Relaxed crystal structures

SrB6 (Pm-3m), relaxed in r2SCAN:
{"group": "Pm-3m", "cell": {"a": 4.187}, "sites": [["Sr", "1a", 0, 0, 0], ["B", "6f", 0.2031, 0.5, 0.5]]}

Sr3SnN (Pm-3m), relaxed in r2SCAN:
{"group": "Pm-3m", "cell": {"a": 5.235}, "sites": [["Sn", "1a", 0, 0, 0], ["N", "1b", 0.5, 0.5, 0.5], ["Sr", "3c", 0, 0.5, 0.5]]}

Sr3TlN (Pm-3m), relaxed in r2SCAN:
{"group": "Pm-3m", "cell": {"a": 5.274}, "sites": [["Tl", "1a", 0, 0, 0], ["N", "1b", 0.5, 0.5, 0.5], ["Sr", "3c", 0, 0.5, 0.5]]}

SrY3Te4 (Pm-3m), relaxed in r2SCAN:
{"group": "Pm-3m", "cell": {"a": 6.272}, "sites": [["Sr", "1a", 0, 0, 0], ["Y", "3c", 0, 0.5, 0.5], ["Te", "1b", 0.5, 0.5, 0.5], ["Te", "3d", 0.5, 0, 0]]}

SrY3Bi4 (Pm-3m), relaxed in r2SCAN:
{"group": "Pm-3m", "cell": {"a": 6.423}, "sites": [["Sr", "1a", 0, 0, 0], ["Y", "3c", 0, 0.5, 0.5], ["Bi", "1b", 0.5, 0.5, 0.5], ["Bi", "3d", 0.5, 0, 0]]}

SrTl3 (Pm-3m), relaxed in PBE:
{"group": "Pm-3m", "cell": {"a": 5.014}, "sites": [["Sr", "1a", 0, 0, 0], ["Tl", "3c", 0, 0.5, 0.5]]}

Sr3BiO (Pm-3m), relaxed in PBE:
{"group": "Pm-3m", "cell": {"a": 5.211}, "sites": [["Bi", "1a", 0, 0, 0], ["O", "1b", 0.5, 0.5, 0.5], ["Sr", "3c", 0, 0.5, 0.5]]}

SrNbO3 (Pm-3m), relaxed in PBE:
{"group": "Pm-3m", "cell": {"a": 4.062}, "sites": [["Sr", "1a", 0, 0, 0], ["Nb", "1b", 0.5, 0.5, 0.5], ["O", "3c", 0, 0.5, 0.5]]}

Sr3GeN (Pm-3m), relaxed in r2SCAN:
{"group": "Pm-3m", "cell": {"a": 5.148}, "sites": [["Ge", "1a", 0, 0, 0], ["N", "1b", 0.5, 0.5, 0.5], ["Sr", "3c", 0, 0.5, 0.5]]}

Sr3PbN (Pm-3m), relaxed in PBE:
{"group": "Pm-3m", "cell": {"a": 5.286}, "sites": [["Pb", "1a", 0, 0, 0], ["N", "1b", 0.5, 0.5, 0.5], ["Sr", "3c", 0, 0.5, 0.5]]}
